Relaxed structures: Pm-3m Ni3Ge(100) on P4/ncc Sr3SiO5(100)

6 cells of Ni3Ge(100) on 1 of Sr3SiO5(100), with [010] along [010]; the film is strained by +2.1% and −2.0% in the plane and +0.2% along its normal. The learned potential PET-MAD placed the film on the substrate, for up to three pairs of terminations. DFT then relaxed up to 6 Å on each side of the interface, with the rest of the substrate held and the rest of the film rigid, and the same atoms of each slab alone.

The interface (24 Ge, 72 Ni, 60 O, 12 Si and 36 Sr atoms), relaxed in r2SCAN+rVV10:
204
Lattice="6.9025 0 0 0 10.7872 0 0 0 48" pbc="T T F"
Sr 4.729 2.333 7.104
Sr 2.176 7.723 7.104
O 2.456 0.977 7.544
O 2.032 5.177 7.461
O 4.451 6.366 7.541
O 4.874 10.574 7.463
Si 3.523 0.036 8.339
Si 3.382 5.429 8.339
O 6.629 2.451 8.352
Sr 6.69 5.361 8.432
O 0.276 7.843 8.351
Sr 0.217 10.761 8.432
O 4.118 4.04 8.787
O 2.786 9.432 8.782
Sr 2.041 2.693 9.476
Sr 4.866 8.086 9.471
O 3.978 0.961 9.616
O 2.927 6.358 9.613
Sr 5.478 2.701 10.524
Sr 1.428 8.096 10.523
O 0.696 4.364 10.684
O 6.21 9.758 10.683
O 1.068 0.925 10.965
O 5.834 6.317 10.964
Sr 3.45 0.064 11.839
O 3.414 3.016 11.823
Si 0.01 5.377 11.757
Sr 3.454 5.458 11.836
O 3.488 8.409 11.824
Si 6.894 10.771 11.757
O 5.826 0.995 12.49
O 1.076 6.388 12.49
O 6.178 4.399 12.841
O 0.725 9.792 12.841
Sr 1.28 2.697 13.045
Sr 5.623 8.09 13.045
Sr 4.731 2.697 13.937
Sr 2.172 8.09 13.937
O 2.726 0.995 14.14
O 4.176 6.388 14.14
O 2.375 4.399 14.492
O 4.527 9.792 14.492
Si 3.451 0 15.216
O 0 2.415 15.216
Sr 0 5.318 15.216
Si 3.451 5.394 15.216
O 0 7.809 15.216
Sr 0 10.712 15.216
O 4.527 4.399 15.941
O 2.375 9.792 15.941
O 4.176 0.995 16.293
O 2.726 6.388 16.293
Sr 2.172 2.697 16.496
Sr 4.731 8.09 16.496
Sr 5.623 2.697 17.388
Sr 1.28 8.09 17.388
O 0.725 4.399 17.591
O 6.178 9.792 17.591
O 1.076 0.995 17.943
O 5.826 6.388 17.943
Si 0 0 18.668
Sr 3.451 0.075 18.668
O 3.451 2.979 18.668
Si 0 5.394 18.668
Sr 3.451 5.469 18.668
O 3.451 8.372 18.668
O 5.826 0.995 19.392
O 1.076 6.388 19.392
O 6.178 4.399 19.744
O 0.725 9.792 19.744
Sr 1.28 2.697 19.947
Sr 5.623 8.09 19.947
Sr 4.731 2.697 20.839
Sr 2.172 8.09 20.839
O 2.726 0.995 21.043
O 4.176 6.388 21.043
O 2.375 4.399 21.394
O 4.527 9.792 21.394
O 6.874 2.384 22.091
Sr 0 5.309 22.1
Si 3.467 5.381 22.125
O 0.028 7.78 22.096
Sr 6.898 10.703 22.103
Si 3.435 10.775 22.126
O 4.572 4.399 22.813
O 2.333 9.793 22.821
O 4.133 0.958 23.235
O 2.765 6.35 23.231
Sr 2.113 2.681 23.281
Sr 4.781 8.072 23.283
Sr 5.502 2.666 24.38
O 0.6 4.378 24.436
Sr 1.385 8.053 24.377
O 6.276 9.772 24.441
O 0.937 1.118 24.875
O 5.932 6.503 24.876
O 3.316 3.063 25.367
O 3.58 8.426 25.375
Sr 3.313 0.043 25.635
Si 6.869 5.372 25.563
Sr 3.572 5.479 25.639
Si 0.012 10.766 25.566
O 5.715 0.685 26.428
O 1.167 6.106 26.396
Sr 1.329 2.917 26.491
O 5.989 4.365 26.513
Sr 5.575 8.302 26.509
O 0.912 9.76 26.493
Ni 5.965 0.844 28.423
Ni 1.034 6.239 28.397
Ni 1.063 9.818 28.438
Ni 6.024 4.46 28.472
Ni 4.279 2.643 28.575
Ni 2.732 8.01 28.656
Ni 2.709 0.831 28.797
Ni 2.7 4.424 28.828
Ni 4.351 6.225 28.811
Ni 4.329 9.802 28.852
Ni 0.934 2.566 29.011
Ni 6.049 7.979 29.043
Ge 0.895 0.759 30.378
Ge 4.416 0.814 30.413
Ni 5.957 2.597 30.373
Ge 0.901 4.428 30.359
Ge 4.427 4.416 30.41
Ni 6.21 6.077 30.392
Ni 2.539 6.233 30.408
Ge 0.985 8.004 30.351
Ni 2.531 9.787 30.421
Ni 6.188 9.907 30.387
Ni 2.781 2.614 30.459
Ge 4.278 8.002 30.48
Ni 0.922 2.606 32.08
Ni 4.38 6.193 32.124
Ni 6.101 7.999 32.096
Ni 4.377 9.81 32.127
Ni 2.643 0.806 32.16
Ni 6.109 0.826 32.189
Ni 4.378 2.611 32.236
Ni 2.641 4.416 32.155
Ni 6.115 4.386 32.188
Ni 0.917 6.213 32.209
Ni 2.638 8.001 32.206
Ni 0.911 9.788 32.208
Ge 0.922 0.81 33.933
Ge 4.373 0.81 33.933
Ni 2.648 2.608 33.933
Ni 6.099 2.608 33.933
Ge 0.922 4.405 33.933
Ge 4.373 4.405 33.933
Ni 2.648 6.203 33.933
Ni 6.099 6.203 33.933
Ge 0.922 8.001 33.933
Ge 4.373 8.001 33.933
Ni 2.648 9.799 33.933
Ni 6.099 9.799 33.933
Ni 2.648 0.81 35.698
Ni 6.099 0.81 35.698
Ni 0.922 2.608 35.698
Ni 4.373 2.608 35.698
Ni 2.648 4.405 35.698
Ni 6.099 4.405 35.698
Ni 0.922 6.203 35.698
Ni 4.373 6.203 35.698
Ni 2.648 8.001 35.698
Ni 6.099 8.001 35.698
Ni 0.922 9.799 35.698
Ni 4.373 9.799 35.698
Ge 0.922 0.809 37.437
Ge 4.373 0.809 37.437
Ge 0.922 4.405 37.437
Ge 4.373 4.405 37.437
Ge 0.922 8.001 37.437
Ge 4.373 8.001 37.437
Ni 2.646 2.608 37.457
Ni 6.098 2.608 37.457
Ni 2.646 6.203 37.457
Ni 6.098 6.203 37.457
Ni 2.646 9.799 37.457
Ni 6.098 9.799 37.457
Ni 2.647 0.811 39.212
Ni 6.098 0.811 39.212
Ni 0.921 2.608 39.221
Ni 4.372 2.608 39.221
Ni 2.647 4.407 39.212
Ni 6.098 4.407 39.212
Ni 0.921 6.204 39.221
Ni 4.372 6.204 39.221
Ni 2.647 8.002 39.212
Ni 6.098 8.002 39.212
Ni 0.921 9.8 39.221
Ni 4.372 9.8 39.221
Ge 0.923 0.81 40.929
Ge 4.374 0.81 40.929
Ni 2.648 2.607 40.938
Ni 6.099 2.607 40.938
Ge 0.923 4.406 40.929
Ge 4.374 4.406 40.929
Ni 2.648 6.202 40.938
Ni 6.099 6.202 40.938
Ge 0.923 8.001 40.929
Ge 4.374 8.001 40.929
Ni 2.648 9.798 40.938
Ni 6.099 9.798 40.938

The slab of P4/ncc Sr3SiO5(100) alone (60 O, 12 Si and 36 Sr atoms), relaxed in r2SCAN+rVV10:
108
Lattice="6.9025 0 0 0 10.7872 0 0 0 33.6" pbc="T T F"
Sr 4.729 2.333 6.962
Sr 2.176 7.723 6.961
O 2.032 5.177 7.319
O 4.874 10.574 7.321
O 2.456 0.977 7.402
O 4.451 6.366 7.399
Si 3.523 0.036 8.197
O 6.629 2.451 8.21
Si 3.382 5.429 8.197
O 0.276 7.843 8.209
Sr 6.69 5.361 8.29
Sr 0.217 10.761 8.29
O 4.118 4.04 8.645
O 2.786 9.432 8.64
Sr 2.041 2.693 9.333
Sr 4.866 8.086 9.329
O 3.978 0.961 9.474
O 2.927 6.358 9.471
Sr 5.478 2.701 10.382
Sr 1.428 8.096 10.381
O 0.696 4.364 10.542
O 6.21 9.758 10.541
O 1.068 0.925 10.823
O 5.834 6.317 10.822
Si 0.01 5.377 11.615
Si 6.894 10.771 11.615
Sr 3.45 0.064 11.697
O 3.414 3.016 11.681
Sr 3.454 5.458 11.694
O 3.488 8.409 11.682
O 5.826 0.995 12.348
O 1.076 6.388 12.348
O 6.178 4.399 12.699
O 0.725 9.792 12.699
Sr 1.28 2.697 12.903
Sr 5.623 8.09 12.903
Sr 4.731 2.697 13.795
Sr 2.172 8.09 13.795
O 2.726 0.995 13.998
O 4.176 6.388 13.998
O 2.375 4.399 14.349
O 4.527 9.792 14.349
Si 3.451 0 15.074
O 0 2.415 15.074
Sr 0 5.318 15.074
Si 3.451 5.394 15.074
O 0 7.809 15.074
Sr 0 10.712 15.074
O 4.527 4.399 15.799
O 2.375 9.792 15.799
O 4.176 0.995 16.15
O 2.726 6.388 16.15
Sr 2.172 2.697 16.354
Sr 4.731 8.09 16.354
Sr 5.623 2.697 17.246
Sr 1.28 8.09 17.246
O 0.725 4.399 17.449
O 6.178 9.792 17.449
O 1.076 0.995 17.801
O 5.826 6.388 17.801
Si 0 0 18.526
Sr 3.451 0.075 18.526
O 3.451 2.979 18.526
Si 0 5.394 18.526
Sr 3.451 5.469 18.526
O 3.451 8.372 18.526
O 5.826 0.995 19.25
O 1.076 6.388 19.25
O 6.178 4.399 19.602
O 0.725 9.792 19.602
Sr 1.28 2.697 19.805
Sr 5.623 8.09 19.805
Sr 4.731 2.697 20.697
Sr 2.172 8.09 20.697
O 2.726 0.995 20.9
O 4.176 6.388 20.9
O 2.375 4.399 21.252
O 4.527 9.792 21.252
O 6.865 2.383 21.925
Sr 0.005 5.322 21.912
O 0.037 7.777 21.926
Sr 6.897 10.716 21.912
Si 3.46 0.016 21.983
Si 3.442 5.41 21.983
O 4.524 4.476 22.78
O 2.379 9.869 22.779
O 4.154 1.026 23.054
O 2.748 6.42 23.054
Sr 2.022 2.688 23.216
Sr 4.88 8.081 23.216
O 0.537 4.423 24.15
O 6.365 9.816 24.151
Sr 5.49 2.7 24.268
Sr 1.412 8.093 24.268
O 0.655 1.35 24.953
O 6.247 6.743 24.954
Sr 3.245 0.018 25.299
Sr 3.658 5.412 25.299
O 3.183 2.942 25.375
Si 0.069 5.353 25.421
O 3.719 8.336 25.376
Si 6.833 10.746 25.421
O 5.896 4.419 26.214
O 1.007 9.813 26.214
O 5.486 0.203 26.308
O 1.417 5.596 26.307
Sr 1.278 3.055 26.614
Sr 5.624 8.449 26.614

The strained slab of Pm-3m Ni3Ge(100) alone (24 Ge and 72 Ni atoms), relaxed in r2SCAN+rVV10:
96
Lattice="6.9025 0 0 0 10.7872 0 0 0 25.6" pbc="T T F"
Ni 2.638 0.813 6.704
Ni 6.09 0.813 6.704
Ni 0.913 2.611 6.687
Ni 4.364 2.611 6.687
Ni 2.638 4.408 6.704
Ni 6.09 4.408 6.704
Ni 0.913 6.206 6.687
Ni 4.364 6.206 6.687
Ni 2.638 8.004 6.704
Ni 6.09 8.004 6.704
Ni 0.913 9.802 6.687
Ni 4.364 9.802 6.687
Ge 0.913 0.813 8.358
Ge 4.364 0.813 8.358
Ni 2.638 2.611 8.388
Ni 6.089 2.611 8.388
Ge 0.913 4.409 8.358
Ge 4.364 4.409 8.358
Ni 2.638 6.206 8.388
Ni 6.089 6.206 8.388
Ge 0.913 8.004 8.358
Ge 4.364 8.004 8.358
Ni 2.638 9.802 8.388
Ni 6.089 9.802 8.388
Ni 2.638 0.813 10.133
Ni 6.09 0.813 10.133
Ni 0.913 2.611 10.126
Ni 4.364 2.611 10.126
Ni 2.638 4.408 10.133
Ni 6.09 4.408 10.133
Ni 0.913 6.206 10.126
Ni 4.364 6.206 10.126
Ni 2.638 8.004 10.133
Ni 6.09 8.004 10.133
Ni 0.913 9.802 10.126
Ni 4.364 9.802 10.126
Ge 0.913 0.813 11.893
Ge 4.364 0.813 11.893
Ni 2.638 2.611 11.893
Ni 6.09 2.611 11.893
Ge 0.913 4.408 11.893
Ge 4.364 4.408 11.893
Ni 2.638 6.206 11.893
Ni 6.09 6.206 11.893
Ge 0.913 8.004 11.893
Ge 4.364 8.004 11.893
Ni 2.638 9.802 11.893
Ni 6.09 9.802 11.893
Ni 2.638 0.813 13.659
Ni 6.09 0.813 13.659
Ni 0.913 2.611 13.659
Ni 4.364 2.611 13.659
Ni 2.638 4.408 13.659
Ni 6.09 4.408 13.659
Ni 0.913 6.206 13.659
Ni 4.364 6.206 13.659
Ni 2.638 8.004 13.659
Ni 6.09 8.004 13.659
Ni 0.913 9.802 13.659
Ni 4.364 9.802 13.659
Ge 0.913 0.812 15.397
Ge 4.364 0.812 15.397
Ni 2.637 2.611 15.418
Ni 6.088 2.611 15.418
Ge 0.913 4.408 15.397
Ge 4.364 4.408 15.397
Ni 2.637 6.206 15.418
Ni 6.088 6.206 15.418
Ge 0.913 8.004 15.397
Ge 4.364 8.004 15.397
Ni 2.637 9.802 15.418
Ni 6.088 9.802 15.418
Ni 2.638 0.814 17.173
Ni 6.089 0.814 17.173
Ni 0.911 2.611 17.182
Ni 4.363 2.611 17.182
Ni 2.638 4.41 17.173
Ni 6.089 4.41 17.173
Ni 0.911 6.207 17.182
Ni 4.363 6.207 17.182
Ni 2.638 8.005 17.173
Ni 6.089 8.005 17.173
Ni 0.911 9.803 17.182
Ni 4.363 9.803 17.182
Ge 0.913 0.813 18.889
Ge 4.364 0.813 18.889
Ni 2.638 2.61 18.899
Ni 6.09 2.61 18.899
Ge 0.913 4.409 18.889
Ge 4.364 4.409 18.889
Ni 2.638 6.205 18.899
Ni 6.09 6.205 18.899
Ge 0.913 8.004 18.889
Ge 4.364 8.004 18.889
Ni 2.638 9.801 18.899
Ni 6.09 9.801 18.899

The interface (24 Ge, 72 Ni, 60 O, 12 Si and 36 Sr atoms), relaxed in r2SCAN+rVV10:
204
Lattice="6.9025 0 0 0 10.7872 0 0 0 48" pbc="T T F"
Sr 1.379 2.728 6.621
Sr 2.301 7.944 7.383
O 2.42 0.86 7.496
O 4.374 6.329 7.6
O 2.122 4.748 7.659
O 4.688 10.012 7.721
Si 3.477 0.022 8.435
O 0.049 2.483 8.37
O 0.256 7.854 8.445
Si 3.386 5.408 8.495
Sr 6.663 5.446 8.631
Sr 0.043 10.716 8.588
O 2.541 9.627 9.13
O 4.21 4.302 9.339
O 4.049 0.985 9.621
O 2.734 6.494 9.55
Sr 4.805 8.144 9.58
Sr 2.24 2.716 9.789
Sr 5.567 2.67 10.505
Sr 1.348 8.122 10.685
O 0.727 4.368 10.819
O 6.169 9.777 10.825
O 1.052 0.953 11.094
O 5.871 6.356 11.072
Sr 3.483 5.466 11.843
Sr 3.472 0.047 11.904
O 3.437 2.964 11.948
Si 0.015 5.379 11.88
O 3.49 8.368 11.92
Si 6.893 10.784 11.887
O 5.826 0.995 12.604
O 1.076 6.388 12.604
O 6.178 4.399 12.955
O 0.725 9.792 12.955
Sr 1.28 2.697 13.158
Sr 5.623 8.09 13.158
Sr 4.731 2.697 14.05
Sr 2.172 8.09 14.05
O 2.726 0.995 14.254
O 4.176 6.388 14.254
O 2.375 4.399 14.605
O 4.527 9.792 14.605
Si 3.451 0 15.33
O 0 2.415 15.33
Sr 0 5.318 15.33
Si 3.451 5.394 15.33
O 0 7.809 15.33
Sr 0 10.712 15.33
O 4.527 4.399 16.055
O 2.375 9.792 16.055
O 4.176 0.995 16.406
O 2.726 6.388 16.406
Sr 2.172 2.697 16.61
Sr 4.731 8.09 16.61
Sr 5.623 2.697 17.502
Sr 1.28 8.09 17.502
O 0.725 4.399 17.705
O 6.178 9.792 17.705
O 1.076 0.995 18.056
O 5.826 6.388 18.056
Si 0 0 18.781
Sr 3.451 0.075 18.781
O 3.451 2.979 18.781
Si 0 5.394 18.781
Sr 3.451 5.469 18.781
O 3.451 8.372 18.781
O 5.826 0.995 19.506
O 1.076 6.388 19.506
O 6.178 4.399 19.857
O 0.725 9.792 19.857
Sr 1.28 2.697 20.061
Sr 5.623 8.09 20.061
Sr 4.731 2.697 20.953
Sr 2.172 8.09 20.953
O 2.726 0.995 21.156
O 4.176 6.388 21.156
O 2.375 4.399 21.508
O 4.527 9.792 21.508
Si 3.447 0.005 22.235
O 0.006 2.447 22.189
Sr 0.032 5.288 22.176
Si 3.489 5.364 22.222
O 0.031 7.737 22.24
Sr 0.036 10.727 22.278
O 4.645 4.404 22.827
O 2.369 9.802 22.989
O 4.156 0.989 23.323
O 2.791 6.303 23.361
Sr 4.778 8.027 23.457
Sr 2.096 2.812 23.622
Sr 5.681 2.72 24.284
Sr 1.281 7.923 24.46
O 6.373 9.586 24.62
O 0.554 4.561 24.728
O 0.78 1.084 24.831
O 5.802 6.522 25.291
O 3.528 3.293 25.399
O 3.463 8.392 25.525
Sr 3.037 10.728 25.511
Si 6.779 0.019 25.648
Sr 3.372 5.634 25.831
Si 6.825 5.419 25.958
O 5.375 0.617 26.192
O 1.074 6.297 26.757
Sr 5.444 8.435 26.764
O 0.749 10.07 26.839
O 5.983 4.483 27.014
Sr 4.558 2.567 27.218
Ni 1.206 6.458 28.708
Ni 1.045 10.117 28.755
Ni 6.143 4.768 28.939
Ni 1.067 2.878 29.077
Ni 2.785 8.329 29.099
Ni 2.865 4.64 29.234
Ni 4.434 6.533 29.234
Ni 2.745 1.11 29.279
Ni 6.224 1.107 29.306
Ni 4.476 10.11 29.282
Ni 6.197 8.254 29.367
Ni 4.476 2.884 29.713
Ge 1.024 4.742 30.702
Ni 6.31 6.393 30.838
Ni 2.625 6.502 30.824
Ge 1.065 8.261 30.812
Ni 2.595 10.055 30.831
Ge 1.014 1.073 30.89
Ni 6.403 2.972 30.94
Ge 4.523 4.8 30.936
Ge 4.42 8.293 30.889
Ni 6.326 10.069 30.893
Ge 4.477 0.984 30.967
Ni 2.549 2.904 30.961
Ni 4.471 2.901 32.555
Ni 2.74 4.708 32.633
Ni 4.47 6.511 32.606
Ni 2.736 8.281 32.644
Ni 6.213 8.26 32.601
Ni 4.473 10.047 32.611
Ni 2.754 1.076 32.653
Ni 6.198 1.095 32.654
Ni 6.215 4.702 32.675
Ni 1.03 6.488 32.663
Ni 1.027 10.073 32.693
Ni 1.025 2.892 32.753
Ge 1.025 1.09 34.413
Ge 4.476 1.09 34.413
Ni 2.75 2.888 34.413
Ni 6.202 2.888 34.413
Ge 1.025 4.686 34.413
Ge 4.476 4.686 34.413
Ni 2.75 6.484 34.413
Ni 6.202 6.484 34.413
Ge 1.025 8.282 34.413
Ge 4.476 8.282 34.413
Ni 2.75 10.08 34.413
Ni 6.202 10.08 34.413
Ni 2.75 1.09 36.178
Ni 6.202 1.09 36.178
Ni 1.025 2.888 36.178
Ni 4.476 2.888 36.178
Ni 2.75 4.686 36.178
Ni 6.202 4.686 36.178
Ni 1.025 6.484 36.178
Ni 4.476 6.484 36.178
Ni 2.75 8.282 36.178
Ni 6.202 8.282 36.178
Ni 1.025 10.08 36.178
Ni 4.476 10.08 36.178
Ge 1.025 1.09 37.917
Ge 4.476 1.09 37.917
Ni 2.749 2.888 37.937
Ni 6.2 2.888 37.937
Ge 1.025 4.686 37.917
Ge 4.476 4.686 37.917
Ni 2.749 6.484 37.937
Ni 6.2 6.484 37.937
Ge 1.025 8.281 37.917
Ge 4.476 8.281 37.917
Ni 2.749 10.08 37.937
Ni 6.2 10.08 37.937
Ni 2.749 1.092 39.692
Ni 6.201 1.092 39.692
Ni 1.023 2.889 39.701
Ni 4.475 2.889 39.701
Ni 2.749 4.687 39.692
Ni 6.201 4.687 39.692
Ni 1.023 6.485 39.701
Ni 4.475 6.485 39.701
Ni 2.749 8.283 39.692
Ni 6.201 8.283 39.692
Ni 1.023 10.08 39.701
Ni 4.475 10.08 39.701
Ge 1.025 1.091 41.408
Ge 4.476 1.091 41.408
Ni 2.75 2.887 41.418
Ni 6.201 2.887 41.418
Ge 1.025 4.686 41.408
Ge 4.476 4.686 41.408
Ni 2.75 6.483 41.418
Ni 6.201 6.483 41.418
Ge 1.025 8.282 41.408
Ge 4.476 8.282 41.408
Ni 2.75 10.079 41.418
Ni 6.201 10.079 41.418

The slab of P4/ncc Sr3SiO5(100) alone (60 O, 12 Si and 36 Sr atoms), relaxed in r2SCAN+rVV10:
108
Lattice="6.9025 0 0 0 10.7872 0 0 0 34.56" pbc="T T F"
Sr 1.379 2.728 6.846
Sr 2.301 7.944 7.608
O 2.42 0.86 7.721
O 4.374 6.329 7.825
O 2.122 4.748 7.884
O 4.688 10.012 7.946
O 0.049 2.483 8.595
Si 3.477 0.022 8.66
Si 3.386 5.408 8.72
O 0.256 7.854 8.671
Sr 0.043 10.716 8.813
Sr 6.663 5.446 8.856
O 2.541 9.627 9.355
O 4.21 4.302 9.564
O 4.049 0.985 9.847
O 2.734 6.494 9.775
Sr 4.805 8.144 9.806
Sr 2.24 2.716 10.014
Sr 5.567 2.67 10.73
Sr 1.348 8.122 10.91
O 0.727 4.368 11.044
O 6.169 9.777 11.05
O 1.052 0.953 11.319
O 5.871 6.356 11.297
Sr 3.472 0.047 12.129
Si 0.015 5.379 12.105
Sr 3.483 5.466 12.068
O 3.49 8.368 12.145
Si 6.893 10.784 12.112
O 3.437 2.964 12.174
O 5.826 0.995 12.829
O 1.076 6.388 12.829
O 6.178 4.399 13.18
O 0.725 9.792 13.18
Sr 1.28 2.697 13.384
Sr 5.623 8.09 13.384
Sr 4.731 2.697 14.276
Sr 2.172 8.09 14.276
O 2.726 0.995 14.479
O 4.176 6.388 14.479
O 2.375 4.399 14.83
O 4.527 9.792 14.83
Si 3.451 0 15.555
O 0 2.415 15.555
Sr 0 5.318 15.555
Si 3.451 5.394 15.555
O 0 7.809 15.555
Sr 0 10.712 15.555
O 4.527 4.399 16.28
O 2.375 9.792 16.28
O 4.176 0.995 16.631
O 2.726 6.388 16.631
Sr 2.172 2.697 16.835
Sr 4.731 8.09 16.835
Sr 5.623 2.697 17.727
Sr 1.28 8.09 17.727
O 0.725 4.399 17.93
O 6.178 9.792 17.93
O 1.076 0.995 18.282
O 5.826 6.388 18.282
Si 0 0 19.006
Sr 3.451 0.075 19.006
O 3.451 2.979 19.006
Si 0 5.394 19.006
Sr 3.451 5.469 19.006
O 3.451 8.372 19.006
O 5.826 0.995 19.731
O 1.076 6.388 19.731
O 6.178 4.399 20.083
O 0.725 9.792 20.083
Sr 1.28 2.697 20.286
Sr 5.623 8.09 20.286
Sr 4.731 2.697 21.178
Sr 2.172 8.09 21.178
O 2.726 0.995 21.381
O 4.176 6.388 21.381
O 2.375 4.399 21.733
O 4.527 9.792 21.733
O 6.894 2.435 22.403
Sr 0.018 5.341 22.437
Si 3.442 5.397 22.449
O 0.038 7.818 22.427
Si 3.466 0.015 22.454
Sr 0.028 10.713 22.492
O 4.503 4.443 23.245
O 2.419 9.832 23.269
O 4.185 1.022 23.517
O 2.716 6.401 23.514
Sr 4.8 8.061 23.649
Sr 2.116 2.727 23.828
Sr 5.696 2.675 24.548
O 0.599 4.408 24.736
Sr 1.359 8.037 24.757
O 6.191 9.686 24.807
O 0.765 1.092 25.016
O 5.995 6.553 25.206
Sr 3.48 5.46 25.745
Sr 3.202 10.75 25.698
Si 0.023 5.376 25.917
O 3.689 8.327 25.883
Si 6.842 10.773 25.862
O 3.505 2.9 25.954
O 1.233 6.173 26.636
O 5.575 0.647 26.695
O 0.92 9.857 26.77
O 5.867 4.552 26.87
Sr 5.74 8.244 26.926
Sr 4.835 2.662 27.701

The interface (24 Ge, 72 Ni, 60 O, 12 Si and 36 Sr atoms), relaxed in r2SCAN+rVV10:
204
Lattice="6.9025 0 0 0 10.7872 0 0 0 48" pbc="T T F"
Sr 4.729 2.333 6.791
Sr 2.176 7.723 6.791
O 2.032 5.177 7.148
O 2.456 0.977 7.231
O 4.451 6.366 7.229
O 4.874 10.574 7.151
Si 3.523 0.036 8.026
O 6.629 2.451 8.04
Si 3.382 5.429 8.026
O 0.276 7.843 8.039
Sr 6.69 5.361 8.12
Sr 0.217 10.761 8.119
O 4.118 4.04 8.474
O 2.786 9.432 8.47
Sr 2.041 2.693 9.163
Sr 4.866 8.086 9.159
O 3.978 0.961 9.303
O 2.927 6.358 9.3
Sr 5.478 2.701 10.211
Sr 1.428 8.096 10.21
O 0.696 4.364 10.372
O 6.21 9.758 10.37
O 1.068 0.925 10.653
O 5.834 6.317 10.651
Si 0.01 5.377 11.444
Si 6.894 10.771 11.444
Sr 3.45 0.064 11.526
O 3.414 3.016 11.51
Sr 3.454 5.458 11.524
O 3.488 8.409 11.512
O 5.826 0.995 12.177
O 1.076 6.388 12.177
O 6.178 4.399 12.529
O 0.725 9.792 12.529
Sr 1.28 2.697 12.732
Sr 5.623 8.09 12.732
Sr 4.731 2.697 13.624
Sr 2.172 8.09 13.624
O 2.726 0.995 13.828
O 4.176 6.388 13.828
O 2.375 4.399 14.179
O 4.527 9.792 14.179
Si 3.451 0 14.904
O 0 2.415 14.904
Sr 0 5.318 14.904
Si 3.451 5.394 14.904
O 0 7.809 14.904
Sr 0 10.712 14.904
O 4.527 4.399 15.629
O 2.375 9.792 15.629
O 4.176 0.995 15.98
O 2.726 6.388 15.98
Sr 2.172 2.697 16.183
Sr 4.731 8.09 16.183
Sr 5.623 2.697 17.075
Sr 1.28 8.09 17.075
O 0.725 4.399 17.279
O 6.178 9.792 17.279
O 1.076 0.995 17.63
O 5.826 6.388 17.63
Si 0 0 18.355
Sr 3.451 0.075 18.355
O 3.451 2.979 18.355
Si 0 5.394 18.355
Sr 3.451 5.469 18.355
O 3.451 8.372 18.355
O 5.826 0.995 19.08
O 1.076 6.388 19.08
O 6.178 4.399 19.431
O 0.725 9.792 19.431
Sr 1.28 2.697 19.634
Sr 5.623 8.09 19.634
Sr 4.731 2.697 20.527
Sr 2.172 8.09 20.527
O 2.726 0.995 20.73
O 4.176 6.388 20.73
O 2.375 4.399 21.081
O 4.527 9.792 21.081
O 0.046 7.712 21.725
Sr 0.012 10.751 21.732
O 6.893 2.457 21.817
Sr 0.012 5.28 21.812
Si 3.479 5.37 21.813
Si 3.431 10.772 21.804
O 4.617 4.411 22.471
O 2.324 9.799 22.488
O 4.064 0.967 22.93
Sr 2.102 2.682 23.047
O 2.739 6.277 22.952
Sr 4.912 8.032 23.02
O 6.378 9.791 23.918
Sr 1.414 8.121 23.983
Sr 5.423 2.575 24.125
O 0.931 1.19 24.62
O 6.497 6.755 24.732
O 0.043 4.193 24.927
O 3.275 3.245 25.078
O 3.68 8.296 25.098
Si 6.898 10.741 25.154
Sr 3.248 10.688 25.262
Sr 3.463 5.647 25.424
Si 6.791 5.552 25.799
O 5.561 0.508 25.885
O 0.939 9.741 26.04
Sr 1.444 2.88 26.387
Sr 5.632 8.399 26.392
O 1.292 5.638 26.666
O 5.493 5.699 26.801
Ni 5.109 5.64 28.74
Ni 1.595 5.685 28.681
Ni 1.58 9.269 28.918
Ge 3.333 0.273 29.02
Ge 6.783 0.279 29.05
Ni 5.078 2.07 28.985
Ge 3.347 3.851 29.04
Ge 3.354 7.477 29.012
Ni 1.61 2.019 29.1
Ge 6.785 3.826 29.123
Ni 5.064 9.272 29.111
Ge 6.808 7.469 29.167
Ni 3.34 5.66 30.623
Ni 1.629 3.885 30.742
Ni 5.053 3.888 30.744
Ni 6.802 5.652 30.698
Ni 1.649 7.435 30.722
Ni 3.307 9.252 30.736
Ni 1.619 0.245 30.778
Ni 5.054 0.277 30.766
Ni 3.357 2.067 30.76
Ni 6.777 2.058 30.792
Ni 5.045 7.425 30.759
Ni 6.812 9.26 30.776
Ni 1.621 2.071 32.496
Ni 5.059 2.073 32.514
Ge 3.342 3.873 32.546
Ge 6.79 3.874 32.549
Ni 1.632 5.66 32.477
Ni 5.052 5.656 32.482
Ge 3.336 7.448 32.547
Ge 6.799 7.444 32.54
Ni 1.619 9.239 32.512
Ni 5.056 9.247 32.487
Ge 3.341 0.261 32.556
Ge 6.787 0.262 32.561
Ni 1.614 0.264 34.275
Ni 5.066 0.264 34.275
Ni 3.34 2.062 34.275
Ni 6.791 2.062 34.275
Ni 1.614 3.86 34.275
Ni 5.066 3.86 34.275
Ni 3.34 5.658 34.275
Ni 6.791 5.658 34.275
Ni 1.614 7.455 34.275
Ni 5.066 7.455 34.275
Ni 3.34 9.253 34.275
Ni 6.791 9.253 34.275
Ge 3.34 0.264 36.041
Ge 6.791 0.264 36.041
Ni 1.614 2.062 36.041
Ni 5.066 2.062 36.041
Ge 3.34 3.86 36.041
Ge 6.791 3.86 36.041
Ni 1.614 5.658 36.041
Ni 5.066 5.658 36.041
Ge 3.34 7.455 36.041
Ge 6.791 7.455 36.041
Ni 1.614 9.253 36.041
Ni 5.066 9.253 36.041
Ni 1.612 0.264 37.791
Ni 5.063 0.264 37.791
Ni 3.339 2.061 37.798
Ni 6.791 2.061 37.798
Ni 1.612 3.86 37.791
Ni 5.063 3.86 37.791
Ni 3.339 5.657 37.798
Ni 6.791 5.657 37.798
Ni 1.612 7.455 37.791
Ni 5.063 7.455 37.791
Ni 3.339 9.253 37.798
Ni 6.791 9.253 37.798
Ge 3.338 0.263 39.558
Ge 6.79 0.263 39.558
Ni 1.614 2.063 39.551
Ni 5.066 2.063 39.551
Ge 3.338 3.859 39.558
Ge 6.79 3.859 39.558
Ni 1.614 5.659 39.551
Ni 5.066 5.659 39.551
Ge 3.338 7.455 39.558
Ge 6.79 7.455 39.558
Ni 1.614 9.254 39.551
Ni 5.066 9.254 39.551
Ni 1.612 0.264 41.207
Ni 5.064 0.264 41.207
Ni 3.34 2.061 41.232
Ni 6.791 2.061 41.232
Ni 1.612 3.86 41.207
Ni 5.064 3.86 41.207
Ni 3.34 5.657 41.232
Ni 6.791 5.657 41.232
Ni 1.612 7.456 41.207
Ni 5.064 7.456 41.207
Ni 3.34 9.253 41.232
Ni 6.791 9.253 41.232
